Relaxed point defects in ScMg2 (P-3m1)

Each is one defect in a periodic cell, named by the atoms that it adds and removes. Nearby atoms may have rearranged, and its site needn't be the most stable one. Unless it was free, the lattice is the bulk crystal's, which may come from another functional.

One interstitial H atom (HMg12Sc6, net moment 1.1 μB), relaxed in PBE with the lattice free:
19
Lattice="0 0.0001 15.6484 4.8878 2.8221 15.6484 -4.8879 2.8221 15.6484" pbc="T T T"
Mg -0.002 1.871 11.71
Sc -0.014 1.878 16.929
Mg 0 1.87 22.178
Mg -3.26 3.752 24.762
Mg -0.001 3.752 24.757
Mg 3.258 3.752 24.757
Mg -1.629 4.693 27.359
Mg 1.628 4.692 27.359
Sc -3.26 3.752 30.02
Sc -0.001 3.752 30.007
Sc 3.258 3.752 30.007
H -3.26 3.752 32.042
Sc -1.617 4.7 32.578
Sc 1.628 4.678 32.578
Mg -3.26 3.752 35.247
Mg -0.001 3.752 35.22
Mg 3.258 3.752 35.22
Mg -1.631 4.692 37.827
Mg 1.628 4.694 37.827
